Relaxed structures from a DFT study of the C54 TiSi2(001) / 4 atomic planes of hcp Ti(0001) / C54 TiSi2(001) junction

They can include metastable forms and reference structures, such as a clean host or a free molecule. Learned potentials proposed many of the starting structures, and made any amorphous part.

One of the parted halves (70 Si and 111 Ti atoms), relaxed in r2SCAN with the first 42 atoms held:
181
Lattice="12.6462 0 0 6.3069 10.9922 0 0 0 43" pbc="T T F"
Ti 6.323 0 6.5
Si 9.066 0.53 6.5
Si 11.708 1.04 6.5
Ti 1.804 1.57 6.5
Si 4.547 2.1 6.5
Si 7.189 2.611 6.5
Ti 9.932 3.141 6.5
Si 12.674 3.671 6.5
Si 2.67 4.181 6.5
Ti 5.413 4.711 6.5
Si 8.156 5.241 6.5
Si 10.798 5.751 6.5
Ti 13.54 6.281 6.5
Si 16.283 6.811 6.5
Si 6.279 7.322 6.5
Ti 9.021 7.852 6.5
Si 11.764 8.382 6.5
Si 14.406 8.892 6.5
Ti 17.149 9.422 6.5
Si 7.245 9.952 6.5
Si 9.887 10.462 6.5
Ti 0 0 8.628
Si 2.743 0.53 8.628
Si 5.385 1.04 8.628
Ti 8.127 1.57 8.628
Si 10.87 2.1 8.628
Si 13.512 2.611 8.628
Ti 3.609 3.141 8.628
Si 6.351 3.671 8.628
Si 8.993 4.181 8.628
Ti 11.736 4.711 8.628
Si 14.479 5.241 8.628
Si 4.474 5.751 8.628
Ti 7.217 6.281 8.628
Si 9.96 6.811 8.628
Si 12.602 7.322 8.628
Ti 15.345 7.852 8.628
Si 5.441 8.382 8.628
Si 8.083 8.892 8.628
Ti 10.826 9.422 8.628
Si 13.568 9.952 8.628
Si 16.21 10.462 8.628
Ti 4.961 7.067 10.641
Si 4.041 4.501 10.743
Si 6.799 4.906 10.726
Si 15.774 9.215 10.738
Si 7.637 0.242 10.781
Ti 10.383 0.767 10.782
Si 13.134 1.315 10.79
Si 3.118 1.818 10.804
Ti 5.855 2.361 10.758
Si 8.624 2.883 10.799
Si 11.243 3.384 10.796
Ti 13.997 3.95 10.767
Ti 9.49 5.491 10.785
Si 12.248 6.036 10.794
Si 14.865 6.561 10.814
Si 7.715 7.578 10.785
Si 10.321 8.111 10.796
Ti 13.089 8.636 10.802
Si 5.8 9.669 10.786
Ti 8.537 10.194 10.789
Si 11.308 10.757 10.804
Si 5.917 6.044 12.62
Si 16.714 8.131 12.632
Si 6.777 1.265 12.847
Si 2.193 2.894 12.838
Si 5.017 3.611 12.805
Si 1.213 0.173 12.908
Si 9.503 1.877 12.867
Si 10.456 4.5 12.924
Si 8.517 6.452 12.939
Ti 11.289 7.073 12.941
Si 12.078 9.624 12.908
Ti 4.087 0.888 13.007
Ti 12.186 2.331 12.99
Ti 7.658 3.845 12.99
Si 13.129 5.014 12.965
Ti 3.233 5.562 12.966
Si 14.144 7.64 12.997
Ti 6.724 8.563 12.974
Si 9.459 9.179 12.979
Ti 14.868 10.241 13.004
Si 17.603 10.679 12.973
Si 3.584 3.4 14.825
Ti 1.726 1.615 14.912
Si 5.898 2.597 14.886
Ti 5.822 5.3 14.897
Ti 6.008 0.005 14.967
Si 8.344 1.205 14.963
Ti 10.167 3.11 15.002
Ti 16.311 7.984 14.985
Si 12.846 3.761 15.147
Si 8.44 5.033 15.148
Ti 13.504 6.426 15.118
Ti 8.921 7.721 15.056
Si 7.29 9.994 15.114
Si 9.679 10.58 15.115
Si 10.903 5.715 15.159
Si 11.559 8.367 15.173
Si 14.036 9.15 15.247
Si 11.815 1.073 15.273
Si 16.275 10.483 15.271
Si 6.329 7.84 15.547
Si 3.36 5.607 15.66
Ti 4.286 1.534 16.693
Ti 7.587 3.038 16.773
Ti 2.124 3.565 17.034
Ti 18.117 10.042 17.063
Ti 1.773 0.368 17.223
Ti 9.825 1.258 17.184
Ti 4.991 4.227 17.22
Ti 9.814 4.452 17.325
Ti 12.434 5.155 17.315
Ti 7.391 5.975 17.322
Ti 10.642 9.775 17.289
Ti 7.136 0.103 17.356
Ti 4.896 7.062 17.426
Ti 10.466 7.084 17.399
Ti 12.918 8.318 17.382
Ti 12.325 2.361 17.461
Ti 7.957 8.7 17.506
Ti 15.587 9.205 17.451
Ti 14.948 6.398 17.772
Ti 2.833 1.957 19.355
Ti 5.619 2.91 19.427
Ti 12.885 0.606 19.517
Ti 7.988 1.426 19.544
Ti 8.094 4.227 19.475
Ti 6.114 8.769 19.546
Ti 5.206 0.203 19.554
Ti 10.528 2.624 19.561
Ti 13.358 3.812 19.606
Ti 3.354 4.674 19.595
Ti 8.584 7.033 19.645
Ti 8.962 10.095 19.635
Ti 16.548 10.743 19.566
Ti 10.876 5.403 19.717
Ti 5.846 5.915 19.708
Ti 11.17 8.391 19.733
Ti 13.893 9.459 19.685
Ti 13.313 6.626 19.762
Ti 16.214 7.806 19.768
Ti 4.536 1.758 21.827
Ti 12.229 2.316 21.914
Ti 7.206 2.879 21.893
Ti 15.168 6.301 21.929
Ti 18.182 10.361 21.934
Ti 6.899 0.061 22.009
Ti 1.93 0.601 21.98
Ti 9.593 1.185 22.011
Ti 2.267 3.466 21.982
Ti 9.828 4.089 22.026
Ti 7.906 8.727 21.952
Ti 4.969 4.654 22.073
Ti 12.484 5.156 22.108
Ti 7.542 5.816 22.092
Ti 10.277 6.974 22.08
Ti 5.272 7.455 22.077
Ti 12.899 8.133 22.116
Ti 15.54 9.339 22.079
Ti 10.576 9.856 22.116
Ti 12.862 0.772 24.095
Ti 2.953 1.923 24.127
Ti 10.623 2.567 24.149
Ti 5.575 3.033 24.11
Ti 16.146 7.677 24.124
Ti 6.232 8.873 24.145
Ti 5.254 0.284 24.168
Ti 7.938 1.397 24.171
Ti 13.249 3.606 24.186
Ti 8.153 4.211 24.166
Ti 3.226 4.869 24.164
Ti 13.556 6.535 24.201
Ti 8.539 7.209 24.18
Ti 13.859 9.528 24.248
Ti 8.839 10.028 24.222
Ti 16.579 10.668 24.225
Ti 10.827 5.41 24.278
Ti 11.213 8.308 24.308
Ti 5.876 5.992 24.387

One of the parted halves (70 Si and 111 Ti atoms, net moment 22.4 μB), relaxed in r2SCAN with the first 42 atoms held:
181
Lattice="12.6462 0 0 6.3069 10.9922 0 0 0 43" pbc="T T F"
Ti 6.323 0 6.5
Si 9.066 0.53 6.5
Si 11.708 1.04 6.5
Ti 1.804 1.57 6.5
Si 4.547 2.1 6.5
Si 7.189 2.611 6.5
Ti 9.932 3.141 6.5
Si 12.674 3.671 6.5
Si 2.67 4.181 6.5
Ti 5.413 4.711 6.5
Si 8.156 5.241 6.5
Si 10.798 5.751 6.5
Ti 13.54 6.281 6.5
Si 16.283 6.811 6.5
Si 6.279 7.322 6.5
Ti 9.021 7.852 6.5
Si 11.764 8.382 6.5
Si 14.406 8.892 6.5
Ti 17.149 9.422 6.5
Si 7.245 9.952 6.5
Si 9.887 10.462 6.5
Ti 0 0 8.628
Si 2.743 0.53 8.628
Si 5.385 1.04 8.628
Ti 8.127 1.57 8.628
Si 10.87 2.1 8.628
Si 13.512 2.611 8.628
Ti 3.609 3.141 8.628
Si 6.351 3.671 8.628
Si 8.993 4.181 8.628
Ti 11.736 4.711 8.628
Si 14.479 5.241 8.628
Si 4.474 5.751 8.628
Ti 7.217 6.281 8.628
Si 9.96 6.811 8.628
Si 12.602 7.322 8.628
Ti 15.345 7.852 8.628
Si 5.441 8.382 8.628
Si 8.083 8.892 8.628
Ti 10.826 9.422 8.628
Si 13.568 9.952 8.628
Si 16.21 10.462 8.628
Ti 4.962 7.067 10.642
Si 4.042 4.5 10.743
Si 6.799 4.906 10.726
Si 15.774 9.215 10.738
Si 7.636 0.243 10.782
Ti 10.383 0.767 10.783
Si 13.135 1.315 10.789
Si 3.119 1.818 10.805
Ti 5.856 2.361 10.759
Si 8.623 2.883 10.799
Si 11.244 3.385 10.795
Ti 13.997 3.95 10.767
Ti 9.49 5.491 10.785
Si 12.248 6.036 10.794
Si 14.866 6.561 10.813
Si 7.716 7.578 10.785
Si 10.321 8.111 10.797
Ti 13.089 8.636 10.803
Si 5.801 9.667 10.783
Ti 8.538 10.193 10.79
Si 11.308 10.758 10.805
Si 5.919 6.044 12.621
Si 16.714 8.13 12.633
Si 6.778 1.267 12.849
Si 2.192 2.894 12.84
Si 5.02 3.612 12.806
Si 1.212 0.172 12.909
Si 9.504 1.879 12.866
Si 10.456 4.499 12.924
Si 8.519 6.455 12.939
Ti 11.289 7.074 12.942
Si 12.076 9.626 12.909
Ti 4.088 0.891 13.009
Ti 12.186 2.332 12.985
Ti 7.659 3.846 12.99
Si 13.129 5.015 12.963
Ti 3.234 5.561 12.964
Si 14.145 7.638 13
Ti 6.725 8.564 12.973
Si 9.459 9.18 12.98
Ti 14.868 10.239 13.003
Si 17.604 10.678 12.969
Si 3.587 3.394 14.824
Ti 1.727 1.611 14.913
Si 5.901 2.595 14.888
Ti 5.821 5.298 14.898
Ti 6.02 0.001 14.971
Si 8.354 1.201 14.961
Ti 10.171 3.112 15.004
Ti 16.312 7.981 14.987
Si 12.855 3.759 15.138
Ti 13.498 6.422 15.118
Ti 8.923 7.722 15.058
Si 7.297 9.993 15.118
Si 9.687 10.578 15.115
Si 8.439 5.029 15.15
Si 10.898 5.715 15.161
Si 11.559 8.37 15.176
Si 14.039 9.141 15.244
Si 11.814 1.071 15.259
Si 16.287 10.48 15.26
Si 6.326 7.842 15.544
Si 3.361 5.604 15.653
Ti 4.288 1.533 16.698
Ti 7.586 3.037 16.784
Ti 2.125 3.562 17.032
Ti 18.122 10.057 17.068
Ti 1.786 0.367 17.231
Ti 9.828 1.252 17.181
Ti 4.985 4.231 17.224
Ti 9.81 4.449 17.335
Ti 12.423 5.136 17.308
Ti 7.387 5.971 17.32
Ti 10.64 9.772 17.295
Ti 7.111 0.128 17.373
Ti 12.328 2.355 17.439
Ti 4.898 7.072 17.432
Ti 10.471 7.082 17.403
Ti 12.916 8.33 17.383
Ti 15.584 9.222 17.449
Ti 7.95 8.694 17.502
Ti 14.934 6.409 17.75
Ti 2.852 1.963 19.35
Ti 5.624 2.916 19.445
Ti 12.878 0.632 19.516
Ti 7.999 1.447 19.529
Ti 8.102 4.235 19.491
Ti 5.197 0.211 19.562
Ti 10.555 2.618 19.556
Ti 13.344 3.784 19.602
Ti 3.328 4.724 19.605
Ti 8.582 7.048 19.645
Ti 6.122 8.78 19.553
Ti 8.941 10.074 19.646
Ti 16.549 10.728 19.57
Ti 10.882 5.42 19.728
Ti 5.85 5.928 19.699
Ti 11.182 8.381 19.734
Ti 13.89 9.462 19.698
Ti 13.346 6.618 19.772
Ti 16.194 7.784 19.762
Ti 4.555 1.738 21.894
Ti 7.208 2.902 21.947
Ti 6.897 0.048 22.024
Ti 1.912 0.613 21.98
Ti 9.593 1.191 22.019
Ti 12.219 2.318 21.971
Ti 2.274 3.485 22.007
Ti 9.852 4.054 22.039
Ti 15.193 6.32 22.047
Ti 7.887 8.684 22.021
Ti 18.216 10.385 21.969
Ti 4.928 4.633 22.059
Ti 12.514 5.202 22.13
Ti 7.581 5.812 22.091
Ti 10.234 6.985 22.105
Ti 5.239 7.501 22.099
Ti 12.904 8.114 22.143
Ti 15.542 9.312 22.097
Ti 10.583 9.86 22.107
Ti 5.243 0.254 24.243
Ti 12.887 0.786 24.18
Ti 7.93 1.389 24.198
Ti 2.941 1.923 24.166
Ti 10.603 2.553 24.228
Ti 5.557 3.055 24.184
Ti 13.246 3.627 24.229
Ti 8.19 4.225 24.23
Ti 6.211 8.897 24.239
Ti 8.855 10.049 24.239
Ti 16.572 10.648 24.243
Ti 3.227 4.832 24.265
Ti 10.829 5.414 24.302
Ti 5.883 5.974 24.315
Ti 13.555 6.561 24.314
Ti 8.527 7.176 24.29
Ti 16.16 7.717 24.252
Ti 11.21 8.309 24.327
Ti 13.859 9.523 24.302

One of the parted halves (70 Si and 35 Ti atoms), relaxed in r2SCAN with the first 42 atoms held:
105
Lattice="12.6462 0 0 6.3069 10.9922 0 0 0 43" pbc="T T F"
Ti 9.965 0.023 32.966
Si 12.707 0.553 32.966
Si 2.703 1.064 32.966
Ti 5.446 1.594 32.966
Si 8.189 2.124 32.966
Si 10.831 2.634 32.966
Ti 13.573 3.164 32.966
Si 3.67 3.694 32.966
Si 6.312 4.204 32.966
Ti 9.054 4.734 32.966
Si 11.797 5.264 32.966
Si 14.439 5.775 32.966
Ti 4.536 6.305 32.966
Si 7.278 6.835 32.966
Si 9.92 7.345 32.966
Ti 12.663 7.875 32.966
Si 15.406 8.405 32.966
Si 5.401 8.915 32.966
Ti 8.144 9.445 32.966
Si 10.887 9.975 32.966
Si 13.529 10.486 32.966
Ti 3.642 0.023 35.094
Si 6.384 0.553 35.094
Si 9.026 1.064 35.094
Ti 11.769 1.594 35.094
Si 1.865 2.124 35.094
Si 4.507 2.634 35.094
Ti 7.25 3.164 35.094
Si 9.993 3.694 35.094
Si 12.635 4.204 35.094
Ti 2.731 4.734 35.094
Si 5.474 5.264 35.094
Si 8.116 5.775 35.094
Ti 10.859 6.305 35.094
Si 13.601 6.835 35.094
Si 16.243 7.345 35.094
Ti 6.34 7.875 35.094
Si 9.083 8.405 35.094
Si 11.725 8.915 35.094
Ti 14.467 9.445 35.094
Si 17.21 9.975 35.094
Si 7.206 10.486 35.094
Ti 3.643 0.023 26.609
Si 6.428 0.686 26.58
Si 8.987 0.932 26.58
Ti 11.77 1.594 26.609
Si 1.906 2.253 26.58
Si 4.466 2.497 26.582
Ti 7.25 3.165 26.613
Si 10.034 3.828 26.581
Si 12.598 4.067 26.582
Ti 2.732 4.733 26.612
Si 5.517 5.404 26.579
Si 8.078 5.639 26.58
Ti 10.861 6.305 26.611
Si 13.643 6.972 26.58
Si 16.203 7.208 26.578
Ti 6.343 7.878 26.612
Si 9.123 8.541 26.583
Si 11.686 8.782 26.581
Ti 14.471 9.446 26.611
Si 17.253 10.111 26.582
Si 7.168 10.357 26.581
Ti 1.384 0.809 28.648
Ti 9.51 2.38 28.646
Ti 4.992 3.95 28.643
Ti 13.12 5.52 28.644
Ti 8.6 7.09 28.645
Ti 16.728 8.661 28.644
Ti 12.21 10.231 28.646
Si 11.297 0.284 28.722
Si 4.116 1.334 28.722
Si 6.777 1.852 28.722
Si 12.243 2.904 28.723
Si 2.258 3.422 28.721
Si 7.725 4.477 28.722
Si 10.386 4.994 28.722
Si 15.853 6.046 28.721
Si 5.868 6.565 28.722
Si 11.334 7.616 28.722
Si 13.995 8.134 28.721
Si 6.816 9.189 28.722
Si 9.476 9.705 28.723
Si 14.943 10.758 28.722
Si 4.961 0.265 30.827
Ti 7.706 0.809 30.839
Si 10.451 1.352 30.827
Si 13.088 1.836 30.827
Ti 3.186 2.379 30.838
Si 5.933 2.923 30.826
Si 8.568 3.406 30.827
Ti 11.314 3.949 30.839
Si 14.061 4.493 30.826
Si 4.05 4.976 30.826
Ti 6.796 5.52 30.839
Si 9.541 6.064 30.827
Si 12.178 6.546 30.826
Ti 14.923 7.09 30.838
Si 5.023 7.634 30.827
Si 7.658 8.117 30.827
Ti 10.405 8.66 30.839
Si 13.151 9.204 30.827
Si 15.785 9.687 30.827
Ti 5.886 10.231 30.839
Si 8.631 10.774 30.828
